Relaxed structures from a DFT study of the reaction H* + H* → H2(g) (recombinative desorption) at neighbouring atoms of two dimers in one row (Si-H and Si-H) on H-covered Si(001)-2×1, with one Sn atom as the first atom's partner in its dimer

They can include metastable forms and reference structures, such as a clean host or a free molecule. Learned potentials proposed many of the starting structures, and made any amorphous part.

A slab (H48Si111Sn), relaxed in r2SCAN+rVV10 with the first 64 atoms held:
160
Lattice="15.3748 0 0 0 15.3748 0 0 0 25" pbc="T T F"
H 1.922 0.789 6
H 5.766 0.789 6
H 9.609 0.789 6
H 13.453 0.789 6
H 1.922 3.055 6
H 5.766 3.055 6
H 9.609 3.055 6
H 13.453 3.055 6
H 1.922 4.633 6
H 5.766 4.633 6
H 9.609 4.633 6
H 13.453 4.633 6
H 1.922 6.899 6
H 5.766 6.899 6
H 9.609 6.899 6
H 13.453 6.899 6
H 1.922 8.476 6
H 5.766 8.476 6
H 9.609 8.476 6
H 13.453 8.476 6
H 1.922 10.742 6
H 5.766 10.742 6
H 9.609 10.742 6
H 13.453 10.742 6
H 1.922 12.32 6
H 5.766 12.32 6
H 9.609 12.32 6
H 13.453 12.32 6
H 1.922 14.586 6
H 5.766 14.586 6
H 9.609 14.586 6
H 13.453 14.586 6
Si 1.922 1.922 6.968
Si 5.766 1.922 6.968
Si 9.609 1.922 6.968
Si 13.453 1.922 6.968
Si 1.922 5.766 6.968
Si 5.766 5.766 6.968
Si 9.609 5.766 6.968
Si 13.453 5.766 6.968
Si 1.922 9.609 6.968
Si 5.766 9.609 6.968
Si 9.609 9.609 6.968
Si 13.453 9.609 6.968
Si 1.922 13.453 6.968
Si 5.766 13.453 6.968
Si 9.609 13.453 6.968
Si 13.453 13.453 6.968
Si 0 1.922 8.327
Si 3.844 1.922 8.327
Si 7.687 1.922 8.327
Si 11.531 1.922 8.327
Si 0 5.766 8.327
Si 3.844 5.766 8.327
Si 7.687 5.766 8.327
Si 11.531 5.766 8.327
Si 0 9.609 8.327
Si 3.844 9.609 8.327
Si 7.687 9.609 8.327
Si 11.531 9.609 8.327
Si 0 13.453 8.327
Si 3.844 13.453 8.327
Si 7.687 13.453 8.327
Si 11.531 13.453 8.327
Si 3.875 0 9.683
Si 7.651 0 9.68
Si 11.564 0 9.682
Si 15.343 0 9.682
Si 3.875 3.842 9.681
Si 7.656 3.844 9.684
Si 11.559 3.845 9.687
Si 15.345 3.842 9.68
Si 3.879 7.687 9.684
Si 7.662 7.687 9.691
Si 11.564 7.687 9.687
Si 15.34 7.687 9.687
Si 3.875 11.532 9.681
Si 7.656 11.531 9.684
Si 11.559 11.53 9.687
Si 15.345 11.533 9.68
Si 9.605 0 10.95
Si 1.922 0 10.958
Si 1.922 3.843 10.957
Si 9.605 3.853 10.969
Si 1.923 7.687 10.957
Si 9.618 7.687 10.976
Si 1.922 11.532 10.957
Si 9.605 11.522 10.969
Si 5.764 0 11.123
Si 13.456 0 11.121
Si 5.762 3.839 11.119
Si 13.457 3.837 11.117
Si 5.768 7.687 11.128
Si 13.45 7.687 11.133
Si 5.762 11.535 11.119
Si 13.457 11.538 11.117
Si 1.921 1.922 12.273
Si 9.605 1.919 12.268
Si 1.925 5.765 12.272
Si 9.614 5.771 12.303
Si 1.925 9.61 12.272
Si 9.614 9.603 12.303
Si 1.921 13.453 12.274
Si 9.605 13.456 12.268
Si 5.763 1.921 12.524
Si 13.455 1.918 12.524
Si 5.763 5.756 12.52
Si 13.466 5.751 12.52
Si 5.763 9.619 12.52
Si 13.466 9.624 12.52
Si 5.763 13.454 12.524
Si 13.455 13.456 12.524
Si 0.109 1.921 13.767
Si 3.734 1.921 13.766
Si 7.793 1.919 13.763
Si 11.419 1.895 13.756
Si 11.451 5.677 13.766
Si 0.115 5.762 13.766
Si 3.736 5.763 13.765
Si 7.78 5.76 13.777
Si 0.115 9.612 13.766
Si 3.736 9.612 13.765
Si 7.78 9.614 13.777
Si 11.451 9.698 13.766
Si 0.109 13.453 13.768
Si 3.734 13.453 13.766
Si 7.793 13.456 13.762
Si 11.419 13.479 13.756
Si 0.718 0 14.987
Si 3.126 0 14.986
Si 8.4 0 14.986
Si 10.807 0 14.985
Si 0.72 3.842 14.987
Si 3.128 3.843 14.987
Si 8.404 3.834 14.989
Si 10.813 3.788 14.985
Si 0.719 7.687 14.983
Si 3.129 7.687 14.982
Si 8.216 7.687 15.048
Si 0.72 11.533 14.988
Si 3.128 11.532 14.986
Si 8.404 11.541 14.989
Si 10.813 11.586 14.986
Sn 10.835 7.687 15.237
H 0.183 0 16.381
H 3.662 0.001 16.38
H 7.863 -0.001 16.378
H 11.351 0 16.376
H 0.183 3.844 16.381
H 3.665 3.843 16.38
H 7.873 3.823 16.385
H 11.353 3.797 16.378
H 0.185 7.687 16.377
H 3.662 7.688 16.377
H 7.53 7.687 16.374
H 0.184 11.53 16.381
H 3.665 11.532 16.379
H 7.872 11.551 16.384
H 11.353 11.579 16.378
H 11.468 7.688 16.832

A slab (H46Si111Sn), relaxed in r2SCAN+rVV10 with the first 64 atoms held:
158
Lattice="15.3748 0 0 0 15.3748 0 0 0 25" pbc="T T F"
H 1.922 0.789 6
H 5.766 0.789 6
H 9.609 0.789 6
H 13.453 0.789 6
H 1.922 3.055 6
H 5.766 3.055 6
H 9.609 3.055 6
H 13.453 3.055 6
H 1.922 4.633 6
H 5.766 4.633 6
H 9.609 4.633 6
H 13.453 4.633 6
H 1.922 6.899 6
H 5.766 6.899 6
H 9.609 6.899 6
H 13.453 6.899 6
H 1.922 8.476 6
H 5.766 8.476 6
H 9.609 8.476 6
H 13.453 8.476 6
H 1.922 10.742 6
H 5.766 10.742 6
H 9.609 10.742 6
H 13.453 10.742 6
H 1.922 12.32 6
H 5.766 12.32 6
H 9.609 12.32 6
H 13.453 12.32 6
H 1.922 14.586 6
H 5.766 14.586 6
H 9.609 14.586 6
H 13.453 14.586 6
Si 1.922 1.922 6.968
Si 5.766 1.922 6.968
Si 9.609 1.922 6.968
Si 13.453 1.922 6.968
Si 1.922 5.766 6.968
Si 5.766 5.766 6.968
Si 9.609 5.766 6.968
Si 13.453 5.766 6.968
Si 1.922 9.609 6.968
Si 5.766 9.609 6.968
Si 9.609 9.609 6.968
Si 13.453 9.609 6.968
Si 1.922 13.453 6.968
Si 5.766 13.453 6.968
Si 9.609 13.453 6.968
Si 13.453 13.453 6.968
Si 0 1.922 8.327
Si 3.844 1.922 8.327
Si 7.687 1.922 8.327
Si 11.531 1.922 8.327
Si 0 5.766 8.327
Si 3.844 5.766 8.327
Si 7.687 5.766 8.327
Si 11.531 5.766 8.327
Si 0 9.609 8.327
Si 3.844 9.609 8.327
Si 7.687 9.609 8.327
Si 11.531 9.609 8.327
Si 0 13.453 8.327
Si 3.844 13.453 8.327
Si 7.687 13.453 8.327
Si 11.531 13.453 8.327
Si 3.879 0 9.684
Si 7.652 0 9.679
Si 11.57 0.002 9.677
Si 15.345 0 9.681
Si 3.872 3.841 9.676
Si 7.656 3.844 9.68
Si 11.568 3.844 9.68
Si 15.348 3.84 9.676
Si 3.879 7.69 9.684
Si 7.667 7.69 9.695
Si 11.562 7.691 9.691
Si 15.339 7.688 9.686
Si 3.871 11.533 9.679
Si 7.654 11.527 9.691
Si 11.544 11.522 9.702
Si 15.341 11.534 9.678
Si 9.611 15.369 10.937
Si 1.923 -0.001 10.956
Si 1.923 3.842 10.956
Si 9.611 3.838 10.954
Si 1.923 7.689 10.956
Si 9.618 7.7 10.992
Si 1.918 11.536 10.955
Si 9.587 11.504 11.006
Si 5.758 3.833 11.108
Si 13.464 3.832 11.11
Si 5.769 7.698 11.127
Si 13.451 7.693 11.134
Si 5.754 11.546 11.117
Si 13.456 11.543 11.116
Si 5.767 15.372 11.126
Si 13.458 15.372 11.119
Si 1.923 1.921 12.272
Si 9.608 1.911 12.26
Si 1.927 5.765 12.269
Si 9.639 5.764 12.276
Si 1.92 9.613 12.269
Si 1.922 13.454 12.275
Si 9.6 13.459 12.264
Si 9.621 9.581 12.386
Si 5.765 1.922 12.522
Si 13.457 1.917 12.521
Si 13.481 5.747 12.507
Si 5.743 5.756 12.494
Si 5.744 9.631 12.519
Si 13.472 9.633 12.521
Si 5.778 13.456 12.533
Si 13.447 13.459 12.527
Si 7.765 5.736 13.722
Si 11.472 5.664 13.747
Si 0.111 1.92 13.765
Si 3.736 1.92 13.764
Si 7.797 1.921 13.757
Si 11.421 1.889 13.75
Si 0.12 5.762 13.765
Si 3.735 5.764 13.765
Si 0.116 9.617 13.768
Si 3.725 9.619 13.765
Si 11.489 9.747 13.803
Si 7.809 13.427 13.768
Si 0.106 13.456 13.765
Si 3.74 13.454 13.763
Si 11.41 13.472 13.751
Si 7.705 9.75 13.854
Si 8.339 7.73 14.749
Si 0.72 0 14.986
Si 3.128 -0.001 14.985
Si 0.722 3.841 14.986
Si 3.13 3.841 14.985
Si 8.416 3.842 14.977
Si 10.823 3.787 14.977
Si 0.72 7.689 14.98
Si 3.131 7.69 14.98
Si 0.719 11.539 14.989
Si 3.127 11.539 14.99
Si 10.76 11.611 15.009
Si 8.392 15.368 14.975
Si 10.8 15.37 14.979
Sn 10.916 7.692 15.209
Si 8.34 11.598 15.157
H 0.184 0.002 16.379
H 3.663 0.003 16.378
H 7.861 0.009 16.371
H 11.348 0.002 16.368
H 0.185 3.845 16.379
H 3.667 3.844 16.378
H 11.358 3.804 16.371
H 7.873 3.858 16.367
H 0.187 7.685 16.375
H 3.664 7.69 16.374
H 0.178 11.534 16.381
H 3.665 11.533 16.382
H 11.379 11.626 16.369
H 11.359 7.625 16.863

A slab (H46Si111Sn), relaxed in r2SCAN+rVV10 with the first 64 atoms held:
158
Lattice="15.3748 0 0 0 15.3748 0 0 0 25" pbc="T T F"
H 1.922 0.789 6
H 5.766 0.789 6
H 9.609 0.789 6
H 13.453 0.789 6
H 1.922 3.055 6
H 5.766 3.055 6
H 9.609 3.055 6
H 13.453 3.055 6
H 1.922 4.633 6
H 5.766 4.633 6
H 9.609 4.633 6
H 13.453 4.633 6
H 1.922 6.899 6
H 5.766 6.899 6
H 9.609 6.899 6
H 13.453 6.899 6
H 1.922 8.476 6
H 5.766 8.476 6
H 9.609 8.476 6
H 13.453 8.476 6
H 1.922 10.742 6
H 5.766 10.742 6
H 9.609 10.742 6
H 13.453 10.742 6
H 1.922 12.32 6
H 5.766 12.32 6
H 9.609 12.32 6
H 13.453 12.32 6
H 1.922 14.586 6
H 5.766 14.586 6
H 9.609 14.586 6
H 13.453 14.586 6
Si 1.922 1.922 6.968
Si 5.766 1.922 6.968
Si 9.609 1.922 6.968
Si 13.453 1.922 6.968
Si 1.922 5.766 6.968
Si 5.766 5.766 6.968
Si 9.609 5.766 6.968
Si 13.453 5.766 6.968
Si 1.922 9.609 6.968
Si 5.766 9.609 6.968
Si 9.609 9.609 6.968
Si 13.453 9.609 6.968
Si 1.922 13.453 6.968
Si 5.766 13.453 6.968
Si 9.609 13.453 6.968
Si 13.453 13.453 6.968
Si 0 1.922 8.327
Si 3.844 1.922 8.327
Si 7.687 1.922 8.327
Si 11.531 1.922 8.327
Si 0 5.766 8.327
Si 3.844 5.766 8.327
Si 7.687 5.766 8.327
Si 11.531 5.766 8.327
Si 0 9.609 8.327
Si 3.844 9.609 8.327
Si 7.687 9.609 8.327
Si 11.531 9.609 8.327
Si 0 13.453 8.327
Si 3.844 13.453 8.327
Si 7.687 13.453 8.327
Si 11.531 13.453 8.327
Si 3.875 0 9.682
Si 7.651 0 9.679
Si 11.567 0 9.68
Si 15.345 0 9.681
Si 3.874 3.842 9.68
Si 7.656 3.844 9.684
Si 11.562 3.845 9.685
Si 15.346 3.841 9.679
Si 3.877 7.687 9.683
Si 7.663 7.688 9.693
Si 11.561 7.689 9.691
Si 15.34 7.687 9.687
Si 3.874 11.532 9.681
Si 7.657 11.53 9.686
Si 11.556 11.528 9.69
Si 15.344 11.533 9.679
Si 9.607 0.003 10.945
Si 1.922 0 10.958
Si 1.923 3.842 10.957
Si 9.607 3.852 10.965
Si 1.922 7.687 10.957
Si 9.614 7.691 10.986
Si 1.921 11.532 10.957
Si 9.602 11.52 10.979
Si 5.763 0.002 11.121
Si 13.458 0.001 11.119
Si 5.762 3.838 11.117
Si 13.46 3.836 11.115
Si 5.766 7.686 11.126
Si 13.45 7.686 11.133
Si 5.762 11.535 11.118
Si 13.458 11.538 11.116
Si 1.922 1.921 12.274
Si 9.607 1.919 12.265
Si 1.925 5.764 12.272
Si 9.619 5.769 12.301
Si 1.923 9.61 12.271
Si 9.618 9.606 12.329
Si 1.921 13.453 12.273
Si 9.609 13.459 12.266
Si 5.763 1.921 12.523
Si 13.456 1.918 12.523
Si 13.469 5.748 12.518
Si 5.759 5.755 12.517
Si 5.751 9.617 12.517
Si 13.471 9.623 12.519
Si 5.758 13.455 12.52
Si 13.458 13.459 12.521
Si 0.11 1.921 13.767
Si 3.734 1.921 13.766
Si 7.795 1.918 13.758
Si 11.42 1.896 13.753
Si 11.456 5.672 13.763
Si 0.115 5.761 13.767
Si 3.735 5.763 13.766
Si 7.774 5.753 13.77
Si 0.116 9.612 13.768
Si 3.731 9.611 13.767
Si 7.75 9.605 13.794
Si 11.467 9.699 13.776
Si 0.11 13.454 13.767
Si 3.733 13.454 13.767
Si 7.787 13.466 13.754
Si 11.425 13.485 13.751
Si 8.426 11.544 14.922
Si 0.719 0 14.987
Si 3.127 0.001 14.987
Si 8.401 0.003 14.984
Si 10.808 0.001 14.984
Si 0.72 3.841 14.988
Si 3.128 3.842 14.987
Si 8.404 3.831 14.985
Si 10.812 3.786 14.985
Si 0.718 7.686 14.984
Si 3.128 7.686 14.984
Si 8.232 7.674 15.022
Si 0.719 11.534 14.988
Si 3.127 11.533 14.988
Si 10.824 11.593 14.982
Sn 10.848 7.682 15.237
H 0.183 0 16.381
H 3.663 0 16.38
H 7.862 0.002 16.376
H 11.351 0.001 16.374
H 0.184 3.843 16.381
H 3.665 3.842 16.38
H 7.871 3.821 16.38
H 11.351 3.795 16.377
H 0.183 7.686 16.378
H 3.661 7.688 16.378
H 0.182 11.531 16.381
H 3.664 11.533 16.381
H 11.349 11.595 16.379
H 11.469 7.672 16.837

A slab (H46Si111Sn), relaxed in r2SCAN+rVV10 with the first 64 atoms held:
158
Lattice="15.3748 0 0 0 15.3748 0 0 0 25" pbc="T T F"
H 1.922 0.789 6
H 5.766 0.789 6
H 9.609 0.789 6
H 13.453 0.789 6
H 1.922 3.055 6
H 5.766 3.055 6
H 9.609 3.055 6
H 13.453 3.055 6
H 1.922 4.633 6
H 5.766 4.633 6
H 9.609 4.633 6
H 13.453 4.633 6
H 1.922 6.899 6
H 5.766 6.899 6
H 9.609 6.899 6
H 13.453 6.899 6
H 1.922 8.476 6
H 5.766 8.476 6
H 9.609 8.476 6
H 13.453 8.476 6
H 1.922 10.742 6
H 5.766 10.742 6
H 9.609 10.742 6
H 13.453 10.742 6
H 1.922 12.32 6
H 5.766 12.32 6
H 9.609 12.32 6
H 13.453 12.32 6
H 1.922 14.586 6
H 5.766 14.586 6
H 9.609 14.586 6
H 13.453 14.586 6
Si 1.922 1.922 6.968
Si 5.766 1.922 6.968
Si 9.609 1.922 6.968
Si 13.453 1.922 6.968
Si 1.922 5.766 6.968
Si 5.766 5.766 6.968
Si 9.609 5.766 6.968
Si 13.453 5.766 6.968
Si 1.922 9.609 6.968
Si 5.766 9.609 6.968
Si 9.609 9.609 6.968
Si 13.453 9.609 6.968
Si 1.922 13.453 6.968
Si 5.766 13.453 6.968
Si 9.609 13.453 6.968
Si 13.453 13.453 6.968
Si 0 1.922 8.327
Si 3.844 1.922 8.327
Si 7.687 1.922 8.327
Si 11.531 1.922 8.327
Si 0 5.766 8.327
Si 3.844 5.766 8.327
Si 7.687 5.766 8.327
Si 11.531 5.766 8.327
Si 0 9.609 8.327
Si 3.844 9.609 8.327
Si 7.687 9.609 8.327
Si 11.531 9.609 8.327
Si 0 13.453 8.327
Si 3.844 13.453 8.327
Si 7.687 13.453 8.327
Si 11.531 13.453 8.327
Si 3.872 0.001 9.677
Si 7.65 0.001 9.676
Si 11.573 0.001 9.676
Si 15.347 0.001 9.679
Si 3.878 3.842 9.684
Si 7.655 3.843 9.685
Si 11.56 3.844 9.686
Si 15.343 3.842 9.682
Si 3.871 7.685 9.681
Si 7.654 7.692 9.698
Si 11.543 7.698 9.708
Si 15.335 7.686 9.686
Si 3.879 11.528 9.681
Si 7.661 11.529 9.685
Si 11.571 11.528 9.681
Si 15.349 11.532 9.679
Si 9.611 0.028 10.933
Si 1.923 0 10.957
Si 1.922 3.843 10.956
Si 9.605 3.871 10.964
Si 1.917 7.681 10.956
Si 9.587 7.715 11.019
Si 1.926 11.527 10.957
Si 9.618 11.527 10.96
Si 5.758 0.004 11.111
Si 13.463 0.003 11.116
Si 5.766 3.841 11.125
Si 13.456 3.841 11.119
Si 5.754 7.667 11.125
Si 13.447 7.679 11.132
Si 5.769 11.515 11.119
Si 13.464 11.528 11.117
Si 9.639 13.472 12.229
Si 1.923 1.921 12.273
Si 9.607 1.933 12.265
Si 1.925 5.761 12.276
Si 9.599 5.776 12.312
Si 1.924 9.603 12.27
Si 1.927 13.45 12.27
Si 9.622 9.668 12.376
Si 5.765 1.914 12.523
Si 13.457 1.919 12.522
Si 5.783 5.749 12.537
Si 13.452 5.751 12.531
Si 5.751 9.591 12.52
Si 13.478 9.609 12.52
Si 5.741 13.449 12.491
Si 13.477 13.456 12.509
Si 7.78 13.455 13.693
Si 11.446 13.484 13.732
Si 0.111 1.92 13.767
Si 3.736 1.92 13.765
Si 7.797 1.899 13.761
Si 11.422 1.902 13.753
Si 11.433 5.694 13.773
Si 0.11 5.759 13.766
Si 3.742 5.759 13.763
Si 7.794 5.797 13.808
Si 0.121 9.603 13.769
Si 3.73 9.596 13.766
Si 11.493 9.636 13.8
Si 3.735 13.45 13.767
Si 0.119 13.45 13.767
Si 7.699 9.389 13.871
Si 8.528 11.421 14.533
Si 10.874 11.567 14.938
Si 3.13 -0.001 14.984
Si 0.721 3.84 14.988
Si 3.13 3.841 14.986
Si 8.391 3.828 14.979
Si 10.802 3.793 14.982
Si 0.72 7.679 14.988
Si 3.13 7.675 14.99
Si 0.727 11.527 14.985
Si 3.135 11.523 14.982
Si 8.423 15.339 14.971
Si 0.722 15.373 14.985
Si 10.826 15.367 14.973
Si 8.045 7.592 15.344
Sn 10.711 7.665 15.271
H 0.185 3.837 16.381
H 3.666 3.837 16.379
H 7.873 3.799 16.38
H 11.344 3.791 16.373
H 0.181 7.684 16.38
H 3.666 7.683 16.382
H 0.193 11.53 16.379
H 3.674 11.527 16.375
H 11.201 11.621 16.392
H 7.87 15.303 16.356
H 0.187 15.368 16.379
H 3.667 15.371 16.378
H 11.36 15.355 16.367
H 11.493 7.677 16.806
